Relaxed surfaces of Ni12SbGa2Co (P4/mmm)

Miller indices refer to the conventional cell with roughly a = 3.6 Å, c = 14.2 Å. A slab's termination, or an adsorbate's site, needn't be the most stable one. Unless it was free, the lattice is the bulk crystal's, which may come from another functional.

A (001) slab (4 Co, 8 Ga, 48 Ni and 4 Sb atoms), relaxed in r2SCAN:
64
Lattice="5.0819 0 0 0 5.0819 0 0 0 42.4257" pbc="T T F"
Sb 0 0 7.266
Ni 2.541 0 7.538
Ni 1.265 1.31 9.071
Ni 3.817 1.31 9.071
Ni 1.265 3.772 9.071
Ni 3.817 3.772 9.071
Ga 0 0 10.777
Ni 2.541 0 10.759
Ni 0 2.541 10.775
Ga 2.541 2.541 10.8
Ni 1.269 1.264 12.529
Ni 3.813 1.264 12.529
Ni 1.269 3.818 12.529
Ni 3.813 3.818 12.529
Ni 0 0 14.184
Co 2.541 0 14.196
Co 0 2.541 14.179
Ni 2.541 2.541 14.177
Ni 1.269 1.273 15.829
Ni 3.813 1.273 15.829
Ni 1.269 3.809 15.829
Ni 3.813 3.809 15.829
Ga 0 0 17.579
Ni 2.541 0 17.592
Ni 0 2.541 17.594
Ga 2.541 2.541 17.576
Ni 1.271 1.271 19.322
Ni 3.811 1.271 19.322
Ni 1.271 3.811 19.322
Ni 3.811 3.811 19.322
Sb 0 0 21.21
Ni 2.541 0 21.213
Ni 0 2.541 21.212
Sb 2.541 2.541 21.216
Ni 1.27 1.27 23.104
Ni 3.812 1.27 23.104
Ni 1.27 3.812 23.104
Ni 3.812 3.812 23.104
Ga 0 0 24.849
Ni 2.541 0 24.832
Ni 0 2.541 24.834
Ga 2.541 2.541 24.847
Ni 1.272 1.268 26.597
Ni 3.81 1.268 26.597
Ni 1.272 3.814 26.597
Ni 3.81 3.814 26.597
Ni 0 0 28.249
Co 2.541 0 28.246
Co 0 2.541 28.229
Ni 2.541 2.541 28.242
Ni 1.272 1.277 29.896
Ni 3.81 1.277 29.896
Ni 1.272 3.805 29.896
Ni 3.81 3.805 29.896
Ga 0 0 31.626
Ga 2.541 2.541 31.648
Ni 2.541 0 31.65
Ni 0 2.541 31.666
Ni 1.276 1.231 33.355
Ni 3.806 1.231 33.355
Ni 1.276 3.851 33.355
Ni 3.806 3.851 33.355
Ni 0 2.541 34.887
Sb 2.541 2.541 35.16

A (001) slab (2 Co, 4 Ga, 24 Ni and 2 Sb atoms, net moment 0.4 μB), relaxed in r2SCAN with the first 20 atoms held:
32
Lattice="3.5935 0 0 0 3.5935 0 0 0 40.5364" pbc="T T F"
Ni 0 0 12.287
Co 1.797 1.797 12.287
Ni 1.797 0 13.935
Ni 0 1.797 13.935
Ga 0 0 15.69
Ni 1.797 1.797 15.705
Ni 1.797 0 17.434
Ni 0 1.797 17.434
Sb 0 0 19.324
Ni 1.797 1.797 19.324
Ni 1.797 0 21.213
Ni 0 1.797 21.213
Ni 1.797 1.797 22.942
Ga 0 0 22.957
Ni 1.797 0 24.712
Ni 0 1.797 24.712
Ni 0 0 26.36
Co 1.797 1.797 26.36
Ni 1.797 0 28.008
Ni 0 1.797 28.008
Ni 1.797 0 7.219
Ni 0 1.797 7.219
Ga 0 0 8.882
Ni 1.797 1.797 8.858
Ni 1.797 0 10.63
Ni 0 1.797 10.63
Ga 0 0 29.778
Ni 1.797 1.797 29.762
Ni 1.797 0 31.498
Ni 0 1.797 31.498
Ni 1.797 1.797 33.192
Sb 0 0 33.555

A (100) slab (6 Co, 12 Ga, 72 Ni and 6 Sb atoms), relaxed in r2SCAN with the first 32 atoms held:
96
Lattice="3.5935 0 0 0 28.1457 0 0 0 23.2636" pbc="T T F"
Ni 0 0 10.733
Ni 1.797 1.648 10.733
Ga 0 3.403 10.733
Ni 1.797 5.147 10.733
Sb 0 7.036 10.733
Ni 1.797 8.926 10.733
Ga 0 10.67 10.733
Ni 1.797 12.425 10.733
Ni 0 14.073 10.733
Ni 1.797 15.721 10.733
Ga 0 17.476 10.733
Ni 1.797 19.22 10.733
Sb 0 21.109 10.733
Ni 1.797 22.999 10.733
Ga 0 24.743 10.733
Ni 1.797 26.497 10.733
Co 1.797 0 12.53
Ni 0 1.648 12.53
Ni 1.797 3.418 12.53
Ni 0 5.147 12.53
Ni 1.797 7.036 12.53
Ni 0 8.926 12.53
Ni 1.797 10.655 12.53
Ni 0 12.425 12.53
Co 1.797 14.073 12.53
Ni 0 15.721 12.53
Ni 1.797 17.49 12.53
Ni 0 19.22 12.53
Ni 1.797 21.109 12.53
Ni 0 22.999 12.53
Ni 1.797 24.728 12.53
Ni 0 26.497 12.53
Sb 0 7.036 6.886
Sb 0 21.109 6.886
Ni 0 0 7.239
Ga 0 3.393 7.181
Ni 1.797 5.116 7.229
Ni 1.797 8.956 7.229
Ga 0 10.68 7.181
Ni 0 14.073 7.239
Ga 0 17.466 7.181
Ni 1.797 19.189 7.229
Ni 1.797 23.029 7.229
Ga 0 24.753 7.181
Ni 1.797 1.701 7.283
Ni 1.797 12.371 7.283
Ni 1.797 15.774 7.283
Ni 1.797 26.444 7.283
Ni 1.797 7.036 8.832
Ni 1.797 21.109 8.832
Co 1.797 0 8.925
Ni 0 5.191 8.926
Ni 0 8.881 8.926
Co 1.797 14.073 8.925
Ni 0 19.264 8.926
Ni 0 22.954 8.926
Ni 0 1.662 8.961
Ni 1.797 3.443 8.981
Ni 1.797 10.63 8.981
Ni 0 12.41 8.961
Ni 0 15.735 8.961
Ni 1.797 17.515 8.981
Ni 1.797 24.703 8.981
Ni 0 26.483 8.961
Ni 1.797 1.649 14.316
Ga 0 3.405 14.267
Ni 1.797 5.137 14.329
Ni 1.797 8.936 14.329
Ga 0 10.668 14.267
Ni 1.797 12.424 14.316
Ni 1.797 15.722 14.316
Ga 0 17.478 14.267
Ni 1.797 19.209 14.329
Ni 1.797 23.009 14.329
Ga 0 24.741 14.267
Ni 1.797 26.497 14.316
Ni 0 0 14.356
Sb 0 7.036 14.421
Ni 0 14.073 14.356
Sb 0 21.109 14.421
Ni 0 1.711 16.009
Ni 1.797 3.399 16.014
Ni 0 5.068 16.042
Ni 0 9.005 16.042
Ni 1.797 10.673 16.014
Ni 0 12.362 16.009
Ni 0 15.784 16.009
Ni 1.797 17.472 16.014
Ni 0 19.141 16.042
Ni 0 23.077 16.042
Ni 1.797 24.746 16.014
Ni 0 26.435 16.009
Co 1.797 0 16.092
Ni 1.797 7.036 16.114
Co 1.797 14.073 16.092
Ni 1.797 21.109 16.114
